Relaxed structures: P42/mnm MnO2(110) on P63/mmc AgCoO2(10-10)

2 cells of MnO2(110) on 1 of AgCoO2(10-10), with [001] along [1-210]; the film is strained by −0.3% and −1.2% in the plane and +0.4% along its normal. The learned potential PET-MAD placed the film on the substrate, for up to three pairs of terminations. DFT then relaxed up to 6 Å on each side of the interface, with the rest of the substrate held and the rest of the film rigid, and the same atoms of each slab alone.

The interface (18 Ag, 18 Co, 28 Mn and 92 O atoms), relaxed in r2SCAN+rVV10:
156
Lattice="2.8529 0 0 0 12.2422 0 0 0 60.48" pbc="T T F"
Ag 1.428 3.066 7.921
O 1.424 0.986 8.006
O 1.43 5.143 8.006
Co 2.851 0.126 8.798
Co 0.004 6.002 8.798
O 1.431 7.076 9.546
Ag 1.428 9.185 9.511
O 1.425 11.293 9.545
O 2.852 0.925 10.45
Ag 0.001 3.063 10.387
O 0.003 5.202 10.446
Co 1.428 6.153 11.237
Co 1.425 12.213 11.237
Ag 0.002 9.183 12.021
O 0.003 7.086 12.059
O 0.001 11.277 12.057
O 1.427 0.945 12.87
Ag 1.427 3.061 12.859
O 1.428 5.177 12.869
Co 0 0 13.696
Co 0 6.121 13.696
O 1.427 7.08 14.519
Ag 1.427 9.182 14.519
O 1.427 11.283 14.519
O 0 0.959 15.343
Ag 0 3.061 15.343
O 0 5.162 15.343
Co 1.427 0 16.166
Co 1.427 6.121 16.166
O 0 7.08 16.99
Ag 0 9.182 16.99
O 0 11.283 16.99
O 1.427 0.959 17.813
Ag 1.427 3.061 17.813
O 1.427 5.162 17.813
Co 0 0 18.637
Co 0 6.121 18.637
O 1.427 7.08 19.46
Ag 1.427 9.182 19.46
O 1.427 11.283 19.46
O 0 0.959 20.284
Ag 0 3.061 20.284
O 0 5.162 20.284
Co 1.427 0 21.108
Co 1.427 6.121 21.108
O 0 7.08 21.931
Ag 0 9.182 21.931
O 0 11.283 21.931
O 1.427 0.959 22.755
Ag 1.427 3.061 22.755
O 1.427 5.162 22.755
Co 0 0 23.578
Co 0 6.121 23.578
O 1.426 7.069 24.405
Ag 1.427 9.182 24.434
O 1.427 11.294 24.406
O 0 0.966 25.22
O 0 5.152 25.217
Ag 0 3.059 25.281
Co 1.427 0.022 26.041
Co 1.426 6.096 26.037
O 2.853 7.053 26.821
O 0.001 11.306 26.825
Ag 0.001 9.18 26.941
O 1.428 0.961 27.73
O 1.426 5.152 27.724
Ag 1.427 3.056 27.843
Co 2.852 6.199 28.477
Co 0.001 12.158 28.484
O 1.426 7.059 29.249
O 1.428 11.295 29.258
Ag 1.428 9.178 29.406
O 0.011 2.966 31.283
O 0.01 9.092 31.381
O 1.438 1.067 32.37
Mn 1.438 2.968 32.438
O 1.438 4.87 32.365
O 1.438 7.206 32.461
O 1.437 10.972 32.463
Mn 1.437 9.089 32.56
Mn 0.011 6.028 32.669
Mn 0.011 12.15 32.669
O 0.011 2.969 33.747
O 0.011 9.088 33.813
O 0.011 6.018 34.476
O 0.011 12.155 34.475
Mn 0.011 2.966 35.615
O 1.438 1.765 35.659
O 1.438 4.167 35.662
Mn 1.437 6.023 35.71
O 1.437 7.883 35.685
Mn 0.011 9.087 35.668
O 1.437 10.291 35.686
Mn 1.437 12.152 35.71
O 0.011 6.028 36.888
O 0.011 12.149 36.888
O 0.011 2.963 37.565
O 0.011 9.084 37.565
O 1.437 1.093 38.784
Mn 1.437 2.965 38.782
O 1.438 4.838 38.779
Mn 0.011 6.026 38.782
O 1.437 7.214 38.784
Mn 1.437 9.086 38.782
O 1.438 10.959 38.779
Mn 0.011 12.147 38.782
O 0.011 2.967 39.998
O 0.011 9.088 39.998
O 0.011 6.024 40.676
O 0.011 12.145 40.676
O 1.438 1.777 41.889
Mn 0.011 2.965 41.892
O 1.437 4.153 41.895
Mn 1.437 6.026 41.892
O 1.438 7.898 41.889
Mn 0.011 9.086 41.892
O 1.437 10.274 41.895
Mn 1.437 12.147 41.892
O 0.011 6.028 43.109
O 0.011 12.149 43.109
O 0.011 2.963 43.786
O 0.011 9.084 43.786
O 1.437 1.093 45.005
Mn 1.437 2.965 45.003
O 1.438 4.838 45
Mn 0.011 6.026 45.003
O 1.437 7.214 45.005
Mn 1.437 9.086 45.003
O 1.438 10.959 45
Mn 0.011 12.147 45.003
O 0.011 2.967 46.219
O 0.011 9.088 46.219
O 0.011 6.024 46.897
O 0.011 12.145 46.897
O 1.436 1.758 48.116
O 1.436 4.17 48.123
Mn 1.437 6.024 48.058
O 1.436 7.879 48.116
O 1.436 10.291 48.123
Mn 1.437 12.145 48.058
Mn 0.01 2.964 48.182
Mn 0.01 9.085 48.182
O 0.011 6.026 49.304
O 0.011 12.147 49.304
O 0.011 2.96 50.055
O 0.011 9.081 50.055
Mn 0.01 6.023 51.095
Mn 0.01 12.144 51.095
O 1.436 1.038 51.405
Mn 1.435 2.962 51.429
O 1.438 4.885 51.394
O 1.436 7.16 51.405
Mn 1.435 9.083 51.429
O 1.438 11.006 51.394
O 0.008 2.966 52.508
O 0.008 9.087 52.508

The strained slab of P42/mnm MnO2(110) alone (28 Mn and 56 O atoms), relaxed in r2SCAN+rVV10:
84
Lattice="2.8529 0 0 0 12.2422 0 0 0 34.56" pbc="T T F"
O 0.01 2.966 6.761
O 0.01 9.087 6.761
O 1.437 1.067 7.824
O 1.437 4.864 7.824
O 1.437 7.188 7.824
O 1.437 10.985 7.824
Mn 1.436 2.966 7.881
Mn 1.437 9.087 7.881
Mn 0.01 6.026 8.068
Mn 0.01 12.147 8.068
O 0.01 2.966 9.185
O 0.01 9.087 9.185
O 0.01 6.026 9.849
O 0.01 12.147 9.849
Mn 0.01 2.966 11.018
Mn 0.011 9.087 11.018
O 1.437 1.759 11.06
O 1.437 4.173 11.062
Mn 1.437 6.026 11.095
O 1.437 7.88 11.06
O 1.437 10.294 11.062
Mn 1.437 12.148 11.095
O 0.01 6.028 12.276
O 0.01 12.149 12.276
O 0.01 2.963 12.954
O 0.01 9.085 12.954
O 1.437 1.093 14.173
Mn 1.437 2.965 14.17
O 1.438 4.838 14.167
Mn 0.011 6.026 14.17
O 1.437 7.214 14.173
Mn 1.437 9.086 14.17
O 1.438 10.959 14.167
Mn 0.011 12.147 14.17
O 0.01 2.967 15.387
O 0.01 9.088 15.387
O 0.01 6.024 16.064
O 0.01 12.145 16.064
O 1.438 1.777 17.278
Mn 0.011 2.965 17.281
O 1.437 4.153 17.283
Mn 1.437 6.026 17.281
O 1.438 7.898 17.278
Mn 0.011 9.086 17.281
O 1.437 10.274 17.283
Mn 1.437 12.147 17.281
O 0.01 6.028 18.497
O 0.01 12.149 18.497
O 0.01 2.963 19.174
O 0.01 9.085 19.174
O 1.437 1.093 20.393
Mn 1.437 2.965 20.391
O 1.438 4.838 20.388
Mn 0.011 6.026 20.391
O 1.437 7.214 20.393
Mn 1.437 9.086 20.391
O 1.438 10.959 20.388
Mn 0.011 12.147 20.391
O 0.01 2.967 21.608
O 0.01 9.088 21.608
O 0.01 6.024 22.285
O 0.01 12.145 22.285
Mn 1.437 6.024 23.447
Mn 1.437 12.145 23.447
O 1.436 1.758 23.505
O 1.436 4.17 23.511
O 1.436 7.879 23.505
O 1.436 10.291 23.511
Mn 0.009 2.964 23.57
Mn 0.009 9.085 23.57
O 0.01 6.026 24.693
O 0.01 12.147 24.693
O 0.01 2.96 25.443
O 0.01 9.081 25.443
Mn 0.01 6.023 26.484
Mn 0.01 12.144 26.484
O 1.436 1.038 26.793
Mn 1.435 2.962 26.817
O 1.437 4.885 26.783
O 1.436 7.16 26.793
Mn 1.435 9.083 26.817
O 1.437 11.006 26.783
O 0.008 2.966 27.896
O 0.008 9.088 27.896
